Relaxed structures: P63/mmc MgMoN2(10-10) on I-42d ZnSiAs2(100)

2 cells of MgMoN2(10-10) on 1 of ZnSiAs2(100), with [1-210] along [010]; the film is strained by +3.8% and −3.8% in the plane and +0.5% along its normal. The learned potential PET-MAD placed the film on the substrate, for up to three pairs of terminations. DFT then relaxed up to 6 Å on each side of the interface, with the rest of the substrate held and the rest of the film rigid, and the same atoms of each slab alone.

The interface (32 As, 36 Mg, 36 Mo, 72 N, 16 Si and 16 Zn atoms), relaxed in r2SCAN+rVV10:
208
Lattice="5.5918 0 0 0 10.9018 0 0 0 60.48" pbc="T T F"
As 1.087 0.588 7.035
As 4.821 9.709 7.188
Si 2.855 10.704 8.512
Zn 0.359 2.205 8.693
Si 0.398 8.126 8.666
Zn 2.111 6.354 8.825
As 4.02 1.402 9.849
As 4.31 6.88 9.835
As 1.393 4.137 9.862
As 1.541 9.562 10.106
Zn 5.534 0.068 11.3
Si 2.773 2.779 11.286
Si 5.543 5.436 11.26
Zn 2.883 8.112 11.394
As 4.194 4.088 12.633
As 1.468 1.363 12.703
As 1.327 6.814 12.703
As 4.194 9.539 12.774
Si 2.796 0 14.101
Zn 0 2.725 14.101
Zn 2.796 5.451 14.101
Si 0 8.176 14.101
As 1.398 9.539 15.429
As 4.123 1.363 15.499
As 4.264 6.814 15.499
As 1.398 4.088 15.57
Zn 0 0 16.897
Si 2.796 2.725 16.897
Si 0 5.451 16.897
Zn 2.796 8.176 16.897
As 4.194 4.088 18.225
As 1.468 1.363 18.295
As 1.327 6.814 18.295
As 4.194 9.539 18.366
Si 2.796 0 19.693
Zn 0 2.725 19.693
Zn 2.796 5.451 19.693
Si 0 8.176 19.693
As 1.398 9.539 21.021
As 4.123 1.363 21.091
As 4.264 6.814 21.091
As 1.398 4.088 21.162
Zn 0 0 22.489
Si 2.796 2.725 22.489
Si 0 5.451 22.489
Zn 2.796 8.176 22.489
As 4.172 4.102 23.813
As 1.476 1.324 23.883
As 1.355 6.823 23.894
As 4.182 9.569 23.934
Zn 5.512 2.655 25.214
Si 0.026 8.259 25.229
Zn 2.798 5.439 25.341
Si 2.82 10.895 25.316
As 1.337 3.956 26.62
As 4.388 6.886 26.633
As 4.008 1.431 26.73
As 1.366 9.605 26.682
Zn 2.528 7.803 27.823
Si 0.095 5.421 27.949
Zn 0.312 0.569 27.964
Si 2.506 2.598 28.227
As 3.779 4.561 29.179
As 1.833 6.188 29.475
Mo 1.657 1.137 30.195
Mo 4.393 1.158 30.26
N 3.006 10.732 30.948
N 0.214 2.439 30.984
N 0.19 10.731 30.979
N 3.015 2.398 31.114
Mg 1.607 3.925 31.741
Mg 4.41 3.943 31.73
Mg 1.6 9.261 31.764
Mg 4.406 9.272 31.785
N 0.209 7.928 32.633
N 3.008 7.933 32.637
Mo 0.219 1.115 32.675
Mo 3.007 1.105 32.724
N 0.21 5.235 32.661
N 3.003 5.237 32.672
Mo 1.609 6.58 33.402
Mo 4.404 6.578 33.399
N 1.61 2.418 33.52
N 4.409 2.424 33.517
N 1.605 10.71 33.516
N 4.414 10.71 33.513
Mg 0.21 3.869 34.301
Mg 3.01 3.868 34.302
Mg 0.212 9.271 34.311
Mg 3.007 9.27 34.312
Mo 1.608 1.116 35.197
Mo 4.41 1.118 35.194
N 1.609 5.277 35.16
N 4.405 5.277 35.16
N 1.609 7.874 35.157
N 4.405 7.875 35.158
N 0.212 2.441 36.025
N 3.008 2.44 36.023
Mo 0.212 6.575 35.999
Mo 3.007 6.575 35.999
N 0.212 10.702 36.028
N 3.009 10.701 36.026
Mg 1.609 3.847 36.858
Mg 4.405 3.847 36.858
Mg 1.611 9.299 36.857
Mg 4.407 9.299 36.857
Mo 0.212 1.122 37.701
Mo 3.008 1.122 37.701
N 0.211 5.255 37.706
N 3.007 5.255 37.706
N 0.213 7.891 37.703
N 3.009 7.891 37.703
N 1.61 2.441 38.542
N 4.405 2.441 38.542
Mo 1.61 6.573 38.544
Mo 4.406 6.573 38.544
N 1.61 10.706 38.541
N 4.406 10.706 38.541
Mg 0.211 3.847 39.388
Mg 3.007 3.847 39.388
Mg 0.213 9.299 39.387
Mg 3.009 9.299 39.387
Mo 1.61 1.122 40.231
Mo 4.406 1.122 40.231
N 1.609 5.255 40.236
N 4.405 5.255 40.236
N 1.611 7.891 40.233
N 4.407 7.891 40.233
N 0.212 2.441 41.072
N 3.007 2.441 41.072
Mo 0.212 6.573 41.074
Mo 3.008 6.573 41.074
N 0.212 10.706 41.07
N 3.008 10.706 41.07
Mg 1.609 3.847 41.918
Mg 4.405 3.847 41.918
Mg 1.611 9.299 41.917
Mg 4.407 9.299 41.917
Mo 0.212 1.122 42.761
Mo 3.008 1.122 42.761
N 0.211 5.255 42.766
N 3.007 5.255 42.766
N 0.213 7.891 42.763
N 3.009 7.891 42.763
N 1.61 2.441 43.602
N 4.405 2.441 43.602
Mo 1.61 6.573 43.604
Mo 4.406 6.573 43.604
N 1.61 10.706 43.6
N 4.406 10.706 43.6
Mg 0.211 3.847 44.448
Mg 3.007 3.847 44.448
Mg 0.213 9.299 44.447
Mg 3.009 9.299 44.447
Mo 1.61 1.122 45.291
Mo 4.406 1.122 45.291
N 1.609 5.255 45.296
N 4.405 5.255 45.296
N 1.611 7.891 45.293
N 4.407 7.891 45.293
N 0.212 2.441 46.132
N 3.007 2.441 46.132
Mo 0.212 6.573 46.134
Mo 3.008 6.573 46.134
N 0.212 10.706 46.13
N 3.008 10.706 46.13
Mg 1.609 3.847 46.978
Mg 4.405 3.847 46.978
Mg 1.611 9.299 46.977
Mg 4.407 9.299 46.977
Mo 0.212 1.122 47.821
Mo 3.008 1.122 47.821
N 0.211 5.255 47.826
N 3.007 5.255 47.826
N 0.213 7.891 47.823
N 3.009 7.891 47.823
Mo 1.61 6.573 48.64
Mo 4.406 6.573 48.64
N 1.61 2.416 48.652
N 4.406 2.416 48.652
N 1.611 10.731 48.651
N 4.407 10.731 48.651
Mg 0.212 3.817 49.51
Mg 3.008 3.817 49.51
Mg 0.213 9.33 49.509
Mg 3.009 9.33 49.509
N 1.609 5.264 50.307
N 4.404 5.264 50.307
N 1.609 7.881 50.306
N 4.405 7.881 50.306
Mo 1.613 1.122 50.435
Mo 4.409 1.122 50.435
Mo 0.212 6.573 51.117
Mo 3.007 6.573 51.117
N 0.21 2.464 51.195
N 3.006 2.464 51.195
N 0.211 10.681 51.193
N 3.007 10.681 51.193
Mg 1.609 3.816 52.034
Mg 4.405 3.816 52.034
Mg 1.61 9.334 52.033
Mg 4.406 9.334 52.033
N 0.211 7.901 52.85
N 3.007 7.901 52.85
N 0.211 5.243 52.855
N 3.007 5.243 52.855
Mo 1.605 6.573 53.51
Mo 4.401 6.573 53.51

The strained slab of P63/mmc MgMoN2(10-10) alone (36 Mg, 36 Mo and 72 N atoms), relaxed in r2SCAN+rVV10:
144
Lattice="5.5918 0 0 0 10.9018 0 0 0 38.4" pbc="T T F"
Mo 1.601 1.141 7.55
Mo 4.396 1.141 7.55
N 0.203 2.458 8.252
N 2.999 2.458 8.252
N 0.203 10.726 8.252
N 2.999 10.726 8.252
Mg 1.601 3.886 9.072
Mg 4.396 3.886 9.072
Mg 1.601 9.297 9.072
Mg 4.396 9.298 9.072
N 0.203 5.239 9.91
N 2.999 5.239 9.91
N 0.203 7.945 9.91
N 2.999 7.945 9.91
Mo 0.203 1.141 9.973
Mo 2.999 1.141 9.973
Mo 1.601 6.592 10.665
Mo 4.397 6.592 10.665
N 1.601 2.448 10.794
N 4.396 2.448 10.794
N 1.601 10.736 10.794
N 4.396 10.736 10.794
Mg 0.203 3.895 11.592
Mg 2.999 3.895 11.592
Mg 0.203 9.289 11.592
Mg 2.999 9.289 11.592
N 1.601 5.293 12.428
N 4.397 5.293 12.428
N 1.601 7.89 12.428
N 4.397 7.89 12.428
Mo 1.601 1.141 12.471
Mo 4.397 1.141 12.471
N 0.203 2.462 13.3
N 2.999 2.462 13.3
Mo 0.203 6.591 13.271
Mo 2.999 6.591 13.271
N 0.203 10.722 13.3
N 2.999 10.722 13.3
Mg 1.6 3.866 14.134
Mg 4.396 3.866 14.134
Mg 1.602 9.318 14.133
Mg 4.398 9.318 14.133
Mo 0.203 1.141 14.977
Mo 2.999 1.141 14.977
N 0.202 5.273 14.982
N 2.998 5.273 14.982
N 0.204 7.91 14.979
N 3 7.91 14.979
N 1.6 2.46 15.818
N 4.396 2.46 15.818
Mo 1.601 6.592 15.819
Mo 4.396 6.592 15.819
N 1.601 10.725 15.816
N 4.397 10.725 15.816
Mg 0.202 3.866 16.664
Mg 2.998 3.866 16.664
Mg 0.204 9.318 16.663
Mg 3 9.318 16.663
Mo 1.6 1.141 17.507
Mo 4.396 1.141 17.507
N 1.6 5.273 17.512
N 4.396 5.273 17.512
N 1.602 7.91 17.509
N 4.398 7.91 17.509
N 0.202 2.46 18.348
N 2.998 2.46 18.348
Mo 0.203 6.592 18.349
Mo 2.999 6.592 18.349
N 0.203 10.725 18.346
N 2.999 10.725 18.346
Mg 1.6 3.866 19.194
Mg 4.396 3.866 19.194
Mg 1.602 9.318 19.193
Mg 4.398 9.318 19.193
Mo 0.203 1.141 20.037
Mo 2.999 1.141 20.037
N 0.202 5.273 20.042
N 2.998 5.273 20.042
N 0.204 7.91 20.039
N 3 7.91 20.039
N 1.6 2.46 20.878
N 4.396 2.46 20.878
Mo 1.601 6.592 20.879
Mo 4.396 6.592 20.879
N 1.601 10.725 20.876
N 4.397 10.725 20.876
Mg 0.202 3.866 21.724
Mg 2.998 3.866 21.724
Mg 0.204 9.318 21.723
Mg 3 9.318 21.723
Mo 1.6 1.141 22.567
Mo 4.396 1.141 22.567
N 1.6 5.273 22.572
N 4.396 5.273 22.572
N 1.602 7.91 22.569
N 4.398 7.91 22.569
N 0.202 2.46 23.408
N 2.998 2.46 23.408
Mo 0.203 6.592 23.409
Mo 2.999 6.592 23.409
N 0.203 10.725 23.406
N 2.999 10.725 23.406
Mg 1.6 3.866 24.254
Mg 4.396 3.866 24.254
Mg 1.602 9.318 24.253
Mg 4.398 9.318 24.253
Mo 0.203 1.141 25.097
Mo 2.999 1.141 25.097
N 0.202 5.273 25.101
N 2.998 5.273 25.101
N 0.204 7.91 25.099
N 3 7.91 25.099
N 1.601 2.435 25.928
N 4.397 2.435 25.928
Mo 1.601 6.592 25.916
Mo 4.397 6.592 25.916
N 1.602 10.75 25.927
N 4.398 10.75 25.927
Mg 0.203 3.836 26.786
Mg 2.999 3.836 26.786
Mg 0.204 9.349 26.785
Mg 3 9.349 26.785
N 1.599 5.284 27.582
N 4.395 5.284 27.582
N 1.6 7.9 27.582
N 4.396 7.9 27.582
Mo 1.603 1.141 27.711
Mo 4.399 1.141 27.711
Mo 0.202 6.592 28.393
Mo 2.998 6.592 28.393
N 0.201 2.483 28.471
N 2.996 2.483 28.471
N 0.202 10.7 28.469
N 2.998 10.7 28.469
Mg 1.6 3.835 29.309
Mg 4.396 3.835 29.309
Mg 1.601 9.353 29.308
Mg 4.396 9.353 29.308
N 0.201 5.262 30.131
N 2.997 5.262 30.131
N 0.202 7.92 30.125
N 2.997 7.92 30.125
Mo 1.596 6.592 30.786
Mo 4.392 6.592 30.786
